Relaxed structures: Pm-3m MgAg(100) on Pm-3n Mo3Ga(100)

9 cells of MgAg(100) on 4 of Mo3Ga(100), with [001] along [010]; the film is strained by +0.1% and +0.1% in the plane and +0.0% along its normal. The learned potential PET-MAD placed the film on the substrate, for up to three pairs of terminations. DFT then relaxed up to 6 Å on each side of the interface, with the rest of the substrate held and the rest of the film rigid, and the same atoms of each slab alone.

The interface (36 Ag, 20 Ga, 36 Mg and 60 Mo atoms), relaxed in r2SCAN+rVV10:
152
Lattice="9.8703 0 0 0 9.8703 0 0 0 38.4" pbc="T T F"
Mo 4.912 2.463 7.086
Mo 9.847 2.463 7.086
Mo 4.912 7.398 7.086
Mo 9.847 7.398 7.086
Ga 0.001 -0.001 8.107
Ga 4.936 -0.001 8.107
Ga 0.001 4.934 8.107
Ga 4.936 4.934 8.107
Mo 2.471 1.248 8.253
Mo 7.407 1.248 8.253
Mo 2.471 3.688 8.251
Mo 7.407 3.688 8.251
Mo 2.471 6.183 8.253
Mo 7.407 6.183 8.253
Mo 2.471 8.624 8.251
Mo 7.407 8.624 8.251
Mo 0.002 2.469 9.382
Mo 4.938 2.469 9.382
Mo 0.002 7.404 9.382
Mo 4.938 7.404 9.382
Mo 1.227 0.002 10.631
Mo 3.708 0.001 10.628
Mo 6.162 0.002 10.631
Mo 8.643 0.001 10.628
Mo 1.227 4.937 10.631
Mo 3.708 4.936 10.628
Mo 6.162 4.937 10.631
Mo 8.643 4.936 10.628
Ga 2.47 2.469 10.673
Ga 7.406 2.469 10.673
Ga 2.47 7.404 10.673
Ga 7.406 7.404 10.673
Mo 0.002 2.467 11.9
Mo 4.937 2.467 11.9
Mo 0.002 7.402 11.9
Mo 4.937 7.402 11.9
Ga 0 0 13.104
Ga 4.935 0 13.104
Mo 2.468 1.234 13.104
Mo 7.403 1.234 13.104
Mo 2.468 3.701 13.104
Mo 7.403 3.701 13.104
Ga 0 4.935 13.104
Ga 4.935 4.935 13.104
Mo 2.468 6.169 13.104
Mo 7.403 6.169 13.104
Mo 2.468 8.636 13.104
Mo 7.403 8.636 13.104
Mo 0.005 2.473 14.38
Mo 4.935 2.473 14.378
Mo 0.005 7.398 14.381
Mo 4.935 7.398 14.378
Ga 7.406 2.466 15.529
Mo 6.162 4.936 15.544
Mo 8.65 4.934 15.547
Ga 7.406 7.404 15.529
Mo 1.239 0 15.57
Mo 3.701 0 15.566
Mo 6.17 0 15.551
Mo 8.64 -0.001 15.554
Ga 2.47 2.459 15.555
Mo 1.235 4.935 15.56
Mo 3.706 4.935 15.558
Ga 2.47 7.41 15.555
Mo 4.946 2.47 16.882
Mo 9.866 2.467 16.888
Mo 4.947 7.401 16.882
Mo 9.866 7.4 16.887
Mo 7.405 1.233 17.931
Mo 2.479 3.747 17.932
Mo 7.405 3.734 17.894
Mo 2.479 6.123 17.933
Mo 7.408 6.135 17.894
Mo 7.4 8.637 17.931
Ga 4.968 0.001 17.968
Mo 2.474 1.221 17.993
Ga 4.945 4.935 18.05
Mo 2.474 8.649 17.992
Ga 9.844 9.869 17.981
Ga 0.004 4.934 18.052
Ag 0.355 2.796 19.692
Ag 4.649 2.793 19.683
Ag 0.354 7.073 19.692
Ag 4.65 7.077 19.683
Ag 0.986 -0.001 20.322
Ag 4.011 0 20.318
Ag 7.447 2.88 20.431
Ag 7.447 6.989 20.431
Ag 7.475 -0.001 20.454
Mg 2.514 4.934 20.836
Mg 2.508 1.927 21.449
Mg 5.792 4.935 21.404
Mg 9.102 4.935 21.43
Mg 2.508 7.941 21.448
Mg 5.691 1.601 21.941
Mg 5.691 8.268 21.942
Mg 9.207 1.613 21.961
Mg 9.207 8.256 21.961
Ag 0.974 3.46 23.201
Ag 4.063 3.459 23.191
Ag 0.974 6.409 23.201
Ag 4.062 6.41 23.192
Ag 3.966 -0.001 23.273
Ag 7.441 3.373 23.297
Ag 7.441 6.496 23.297
Ag 1.063 9.869 23.277
Ag 7.449 -0.001 23.397
Mg 2.514 1.644 24.951
Mg 5.804 1.644 24.951
Mg 9.095 1.644 24.951
Mg 2.514 4.934 24.951
Mg 5.804 4.934 24.951
Mg 9.095 4.934 24.951
Mg 2.514 8.225 24.951
Mg 5.804 8.225 24.951
Mg 9.095 8.225 24.951
Ag 0.869 -0.001 26.594
Ag 4.159 -0.001 26.594
Ag 7.449 -0.001 26.594
Ag 0.869 3.289 26.594
Ag 4.159 3.289 26.594
Ag 7.449 3.289 26.594
Ag 0.869 6.579 26.594
Ag 4.159 6.579 26.594
Ag 7.449 6.579 26.594
Mg 2.515 1.644 28.189
Mg 5.805 1.644 28.189
Mg 9.095 1.644 28.189
Mg 2.515 4.934 28.189
Mg 5.805 4.934 28.189
Mg 9.095 4.934 28.189
Mg 2.515 8.224 28.189
Mg 5.805 8.224 28.189
Mg 9.095 8.224 28.189
Ag 0.869 0 29.854
Ag 4.159 0 29.854
Ag 7.449 0 29.854
Ag 0.869 3.29 29.854
Ag 4.159 3.29 29.854
Ag 7.449 3.29 29.854
Ag 0.869 6.58 29.854
Ag 4.159 6.58 29.854
Ag 7.449 6.58 29.854
Mg 2.514 1.644 31.396
Mg 5.804 1.644 31.396
Mg 9.094 1.644 31.396
Mg 2.514 4.934 31.396
Mg 5.804 4.934 31.396
Mg 9.094 4.934 31.396
Mg 2.514 8.224 31.396
Mg 5.804 8.224 31.396
Mg 9.094 8.224 31.396

The strained slab of Pm-3m MgAg(100) alone (36 Ag and 36 Mg atoms), relaxed in r2SCAN+rVV10:
72
Lattice="9.8703 0 0 0 9.8703 0 0 0 25.6" pbc="T T F"
Ag 0.891 0 7.171
Ag 4.181 0 7.171
Ag 7.471 0 7.171
Ag 0.891 3.29 7.171
Ag 4.181 3.29 7.171
Ag 7.471 3.29 7.171
Ag 0.891 6.58 7.171
Ag 4.181 6.58 7.171
Ag 7.471 6.58 7.171
Mg 2.536 1.644 8.711
Mg 5.826 1.644 8.711
Mg 9.116 1.644 8.711
Mg 2.536 4.934 8.711
Mg 5.826 4.934 8.711
Mg 9.116 4.934 8.711
Mg 2.536 8.224 8.711
Mg 5.826 8.224 8.711
Mg 9.116 8.224 8.711
Ag 0.89 0 10.373
Ag 4.18 0 10.373
Ag 7.47 0 10.373
Ag 0.89 3.29 10.373
Ag 4.18 3.29 10.373
Ag 7.47 3.29 10.373
Ag 0.89 6.58 10.373
Ag 4.18 6.58 10.373
Ag 7.47 6.58 10.373
Mg 2.537 1.644 11.985
Mg 5.827 1.644 11.985
Mg 9.117 1.644 11.985
Mg 2.537 4.934 11.985
Mg 5.827 4.934 11.985
Mg 9.117 4.934 11.985
Mg 2.537 8.224 11.985
Mg 5.827 8.224 11.985
Mg 9.117 8.224 11.985
Ag 0.891 3.289 13.627
Ag 4.181 3.289 13.627
Ag 7.472 3.289 13.627
Ag 0.891 6.579 13.627
Ag 4.181 6.579 13.627
Ag 7.472 6.579 13.627
Ag 0.891 9.869 13.627
Ag 4.181 9.869 13.627
Ag 7.472 9.869 13.627
Mg 2.537 1.644 15.222
Mg 5.827 1.644 15.222
Mg 9.117 1.644 15.222
Mg 2.537 4.934 15.222
Mg 5.827 4.934 15.222
Mg 9.117 4.934 15.222
Mg 2.537 8.224 15.222
Mg 5.827 8.224 15.222
Mg 9.117 8.224 15.222
Ag 0.891 0 16.887
Ag 4.182 0 16.887
Ag 7.472 0 16.887
Ag 0.891 3.29 16.887
Ag 4.182 3.29 16.887
Ag 7.472 3.29 16.887
Ag 0.891 6.58 16.887
Ag 4.182 6.58 16.887
Ag 7.472 6.58 16.887
Mg 2.536 1.644 18.429
Mg 5.826 1.644 18.429
Mg 9.116 1.644 18.429
Mg 2.536 4.934 18.429
Mg 5.826 4.934 18.429
Mg 9.116 4.934 18.429
Mg 2.536 8.224 18.429
Mg 5.826 8.224 18.429
Mg 9.116 8.224 18.429

The interface (36 Ag, 20 Ga, 36 Mg and 60 Mo atoms), relaxed in r2SCAN+rVV10:
152
Lattice="9.8703 0 0 0 9.8703 0 0 0 38.4" pbc="T T F"
Ga 2.462 2.466 7.216
Ga 7.397 2.466 7.216
Ga 2.462 7.401 7.216
Ga 7.397 7.401 7.216
Mo 3.706 0 7.566
Mo 8.641 0 7.566
Mo 1.228 4.93 7.566
Mo 3.706 4.935 7.566
Mo 6.163 4.93 7.566
Mo 8.641 4.935 7.566
Mo 1.228 9.865 7.566
Mo 6.163 9.865 7.566
Mo 4.932 2.465 8.426
Mo 9.868 2.465 8.426
Mo 4.932 7.4 8.426
Mo 9.868 7.4 8.426
Mo 2.467 1.244 9.761
Mo 7.402 1.244 9.761
Mo 2.468 3.691 9.759
Mo 7.403 3.691 9.759
Mo 2.467 6.18 9.761
Mo 7.402 6.18 9.761
Mo 2.468 8.626 9.759
Mo 7.403 8.626 9.759
Ga 0.001 -0.001 9.859
Ga 4.936 -0.001 9.859
Ga 0.001 4.935 9.859
Ga 4.936 4.935 9.859
Mo -0.001 2.467 10.973
Mo 4.935 2.467 10.973
Mo -0.001 7.403 10.973
Mo 4.935 7.403 10.973
Mo 1.234 0 12.222
Mo 3.701 0 12.222
Mo 6.169 0 12.222
Mo 8.636 0 12.222
Ga 2.468 2.468 12.222
Ga 7.403 2.468 12.222
Mo 1.234 4.935 12.222
Mo 3.701 4.935 12.222
Mo 6.169 4.935 12.222
Mo 8.636 4.935 12.222
Ga 2.468 7.403 12.222
Ga 7.403 7.403 12.222
Mo 0 2.453 13.444
Mo 4.935 7.413 13.435
Mo 4.935 2.467 13.458
Mo 0 7.419 13.45
Ga 0 4.934 14.62
Ga 4.935 0.023 14.698
Mo 2.466 1.241 14.721
Mo 7.405 1.241 14.721
Mo 2.475 3.697 14.682
Mo 7.395 3.697 14.682
Ga 4.935 4.938 14.684
Mo 2.469 6.178 14.667
Mo 7.401 6.178 14.667
Mo 2.466 8.637 14.703
Mo 7.404 8.637 14.703
Ga 0 9.864 14.702
Mo 0 2.444 15.921
Mo 0 7.405 15.936
Mo 4.935 7.433 15.878
Mo 4.935 2.486 15.953
Mo 1.211 4.939 17.001
Mo 8.659 4.939 17
Mo 3.704 4.966 17.127
Mo 6.165 4.965 17.127
Mo 1.21 0.002 17.192
Mo 8.66 0.002 17.191
Ga 2.484 2.504 17.22
Ga 7.387 2.503 17.219
Ga 2.45 7.377 17.172
Ga 7.42 7.376 17.172
Mo 3.689 9.861 17.172
Mo 6.181 9.861 17.172
Mo 4.935 7.457 18.216
Mo 0 2.594 18.275
Mo 4.936 2.769 18.349
Mo -0.001 7.066 18.325
Ag 2.218 1.357 19.619
Ag 7.652 1.359 19.62
Ag 1.944 4.558 19.647
Ag 7.924 4.556 19.646
Ag 2.347 8.367 19.594
Ag 7.522 8.369 19.594
Ag 4.935 0.47 19.777
Ag 4.934 5.043 19.912
Mg 0 9.657 20.583
Ag 4.934 7.818 20.782
Mg 9.869 2.999 21.198
Mg -0.001 6.301 21.206
Mg 3.395 3.03 21.428
Mg 6.473 3.03 21.428
Mg 3.015 6.275 21.552
Mg 6.854 6.275 21.55
Mg 3.216 9.722 21.78
Mg 6.652 9.722 21.781
Ag 1.46 8.064 23.05
Ag 8.409 8.064 23.05
Ag 1.503 1.456 23.091
Ag 8.365 1.457 23.091
Ag 1.542 4.601 23.059
Ag 8.326 4.601 23.059
Ag 4.934 4.761 23.095
Ag 4.934 1.494 23.245
Ag 4.934 7.973 23.419
Mg 3.289 3.073 24.798
Mg 6.579 3.073 24.798
Mg 9.869 3.073 24.798
Mg 3.289 6.364 24.798
Mg 6.579 6.364 24.798
Mg 9.869 6.364 24.798
Mg 3.289 9.654 24.798
Mg 6.579 9.654 24.798
Mg 9.869 9.654 24.798
Ag 1.644 1.428 26.441
Ag 4.934 1.428 26.441
Ag 8.224 1.428 26.441
Ag 1.644 4.718 26.441
Ag 4.934 4.718 26.441
Ag 8.224 4.718 26.441
Ag 1.644 8.009 26.441
Ag 4.934 8.009 26.441
Ag 8.224 8.009 26.441
Mg -0.001 3.073 28.036
Mg 3.289 3.073 28.036
Mg 6.58 3.073 28.036
Mg -0.001 6.363 28.036
Mg 3.289 6.363 28.036
Mg 6.58 6.363 28.036
Mg -0.001 9.653 28.036
Mg 3.289 9.653 28.036
Mg 6.58 9.653 28.036
Ag 1.644 1.429 29.701
Ag 4.934 1.429 29.701
Ag 8.224 1.429 29.701
Ag 1.644 4.719 29.701
Ag 4.934 4.719 29.701
Ag 8.224 4.719 29.701
Ag 1.644 8.009 29.701
Ag 4.934 8.009 29.701
Ag 8.224 8.009 29.701
Mg 3.288 3.073 31.243
Mg 6.579 3.073 31.243
Mg 9.869 3.073 31.243
Mg 3.288 6.363 31.243
Mg 6.579 6.363 31.243
Mg 9.869 6.363 31.243
Mg 3.288 9.653 31.243
Mg 6.579 9.653 31.243
Mg 9.869 9.653 31.243

The interface (36 Ag, 20 Ga, 36 Mg and 60 Mo atoms), relaxed in r2SCAN+rVV10:
152
Lattice="9.8703 0 0 0 9.8703 0 0 0 38.4" pbc="T T F"
Mo 4.912 2.463 6.962
Mo 9.847 2.463 6.962
Mo 4.912 7.398 6.962
Mo 9.847 7.398 6.962
Ga 0.001 -0.001 7.984
Ga 4.936 -0.001 7.984
Ga 0.001 4.934 7.984
Ga 4.936 4.934 7.984
Mo 2.471 1.248 8.129
Mo 7.407 1.248 8.129
Mo 2.471 3.688 8.128
Mo 7.407 3.688 8.128
Mo 2.471 6.183 8.129
Mo 7.407 6.183 8.129
Mo 2.471 8.624 8.128
Mo 7.407 8.624 8.128
Mo 0.002 2.469 9.258
Mo 4.938 2.469 9.258
Mo 0.002 7.404 9.258
Mo 4.938 7.404 9.258
Mo 1.227 0.002 10.508
Mo 3.708 0.001 10.504
Mo 6.162 0.002 10.508
Mo 8.643 0.001 10.504
Ga 2.47 2.469 10.55
Ga 7.406 2.469 10.55
Mo 1.227 4.937 10.508
Mo 3.708 4.936 10.504
Mo 6.162 4.937 10.508
Mo 8.643 4.936 10.504
Ga 2.47 7.404 10.55
Ga 7.406 7.404 10.55
Mo 0.002 2.467 11.777
Mo 4.937 2.467 11.777
Mo 0.002 7.402 11.777
Mo 4.937 7.402 11.777
Ga 0 0 12.981
Ga 4.935 0 12.981
Mo 2.468 1.234 12.981
Mo 7.403 1.234 12.981
Mo 2.468 3.701 12.981
Mo 7.403 3.701 12.981
Ga 0 4.935 12.981
Ga 4.935 4.935 12.981
Mo 2.468 6.169 12.981
Mo 7.403 6.169 12.981
Mo 2.468 8.636 12.981
Mo 7.403 8.636 12.981
Mo 0.005 2.469 14.268
Mo 4.931 2.469 14.269
Mo 0.005 7.403 14.268
Mo 4.931 7.403 14.269
Mo 6.165 0.001 15.441
Mo 8.641 0.001 15.441
Ga 2.468 2.456 15.431
Ga 7.403 2.459 15.389
Mo 1.24 4.936 15.424
Mo 3.696 4.936 15.425
Mo 6.159 4.936 15.4
Mo 8.647 4.936 15.4
Ga 2.468 7.416 15.432
Ga 7.403 7.412 15.391
Mo 1.238 0.001 15.46
Mo 3.698 0.001 15.461
Mo 4.944 2.471 16.792
Mo 9.862 2.471 16.79
Mo 4.944 7.401 16.791
Mo 9.862 7.401 16.79
Mo 7.404 3.741 17.726
Mo 7.404 6.13 17.73
Mo 7.404 1.246 17.8
Mo 2.467 3.743 17.797
Ga 4.946 4.936 17.845
Ga 9.86 4.936 17.846
Mo 2.467 6.131 17.798
Mo 7.403 8.629 17.802
Ga 4.97 0.001 17.873
Ga 9.836 0.001 17.872
Mo 2.468 1.225 17.887
Mo 2.468 8.649 17.889
Mg 0.386 2.892 19.689
Mg 4.537 2.902 19.697
Mg 0.381 6.991 19.685
Mg 4.548 6.986 19.688
Mg 0.968 0.006 20.372
Mg 3.964 0.008 20.373
Mg 7.399 0.013 20.403
Mg 7.399 3.229 20.44
Mg 7.4 6.669 20.441
Ag 2.452 4.939 20.707
Ag 2.46 2.076 21.382
Ag 2.465 7.802 21.365
Ag 9.202 4.948 21.697
Ag 5.607 4.95 21.71
Ag 9.123 1.658 21.949
Ag 5.68 8.234 21.95
Ag 9.12 8.239 21.949
Ag 5.677 1.661 21.95
Mg 0.898 3.359 23.335
Mg 4.03 3.359 23.334
Mg 0.899 6.542 23.333
Mg 4.03 6.542 23.335
Mg 0.934 0.013 23.382
Mg 3.998 0.013 23.382
Mg 7.402 3.355 23.422
Mg 7.403 6.543 23.423
Mg 7.399 0.015 23.459
Ag 2.466 1.659 25.014
Ag 5.756 1.659 25.014
Ag 9.046 1.659 25.014
Ag 2.466 4.949 25.014
Ag 5.756 4.949 25.014
Ag 9.046 4.949 25.014
Ag 2.466 8.239 25.014
Ag 5.756 8.239 25.014
Ag 9.046 8.239 25.014
Mg 0.821 0.014 26.656
Mg 4.111 0.014 26.656
Mg 7.401 0.014 26.656
Mg 0.821 3.304 26.656
Mg 4.111 3.304 26.656
Mg 7.401 3.304 26.656
Mg 0.821 6.594 26.656
Mg 4.111 6.594 26.656
Mg 7.401 6.594 26.656
Ag 2.464 1.66 28.269
Ag 5.754 1.66 28.269
Ag 9.044 1.66 28.269
Ag 2.464 4.95 28.269
Ag 5.754 4.95 28.269
Ag 9.044 4.95 28.269
Ag 2.464 8.24 28.269
Ag 5.754 8.24 28.269
Ag 9.044 8.24 28.269
Mg 0.819 0.013 29.931
Mg 4.109 0.013 29.931
Mg 7.399 0.013 29.931
Mg 0.819 3.303 29.931
Mg 4.109 3.303 29.931
Mg 7.399 3.303 29.931
Mg 0.819 6.593 29.931
Mg 4.109 6.593 29.931
Mg 7.399 6.593 29.931
Ag 2.464 1.659 31.471
Ag 5.754 1.659 31.471
Ag 9.044 1.659 31.471
Ag 2.464 4.949 31.471
Ag 5.754 4.949 31.471
Ag 9.044 4.949 31.471
Ag 2.464 8.24 31.471
Ag 5.754 8.24 31.471
Ag 9.044 8.24 31.471

The strained slab of Pm-3m MgAg(100) alone (36 Ag and 36 Mg atoms), relaxed in r2SCAN+rVV10:
72
Lattice="9.8703 0 0 0 9.8703 0 0 0 25.6" pbc="T T F"
Mg 0.823 0.022 7.139
Mg 4.11 0.022 7.139
Mg 7.401 0.017 7.139
Mg 0.819 3.309 7.137
Mg 4.114 3.31 7.139
Mg 7.4 3.311 7.138
Mg 0.822 6.6 7.138
Mg 4.109 6.598 7.139
Mg 7.402 6.603 7.138
Ag 2.467 1.67 8.677
Ag 5.759 1.663 8.677
Ag 9.043 1.665 8.674
Ag 2.464 4.951 8.676
Ag 5.758 4.958 8.677
Ag 9.046 4.955 8.673
Ag 2.466 8.245 8.676
Ag 5.752 8.244 8.675
Ag 9.05 8.246 8.676
Mg 0.821 0.021 10.344
Mg 4.111 0.02 10.344
Mg 7.401 0.018 10.344
Mg 0.819 3.31 10.344
Mg 4.112 3.31 10.344
Mg 7.401 3.311 10.344
Mg 0.821 6.599 10.344
Mg 4.11 6.599 10.344
Mg 7.402 6.601 10.343
Ag 2.466 1.665 11.981
Ag 5.756 1.665 11.981
Ag 9.046 1.665 11.981
Ag 2.466 4.955 11.981
Ag 5.756 4.955 11.981
Ag 9.046 4.955 11.981
Ag 2.466 8.245 11.981
Ag 5.756 8.245 11.981
Ag 9.046 8.245 11.981
Mg 0.821 0.02 13.623
Mg 4.111 0.02 13.623
Mg 7.401 0.02 13.623
Mg 0.821 3.31 13.623
Mg 4.111 3.31 13.623
Mg 7.401 3.31 13.623
Mg 0.821 6.6 13.623
Mg 4.111 6.6 13.623
Mg 7.401 6.6 13.623
Ag 2.464 1.666 15.235
Ag 5.754 1.666 15.235
Ag 9.044 1.666 15.235
Ag 2.464 4.956 15.235
Ag 5.754 4.956 15.235
Ag 9.044 4.956 15.235
Ag 2.464 8.246 15.235
Ag 5.754 8.246 15.235
Ag 9.044 8.246 15.235
Mg 0.819 0.019 16.897
Mg 4.109 0.019 16.897
Mg 7.399 0.019 16.897
Mg 0.819 3.309 16.897
Mg 4.109 3.309 16.897
Mg 7.399 3.309 16.897
Mg 0.819 6.599 16.897
Mg 4.109 6.599 16.897
Mg 7.399 6.599 16.897
Ag 2.464 1.665 18.437
Ag 5.754 1.665 18.437
Ag 9.044 1.665 18.437
Ag 2.464 4.955 18.437
Ag 5.754 4.955 18.437
Ag 9.044 4.955 18.437
Ag 2.464 8.245 18.437
Ag 5.754 8.245 18.437
Ag 9.044 8.245 18.437
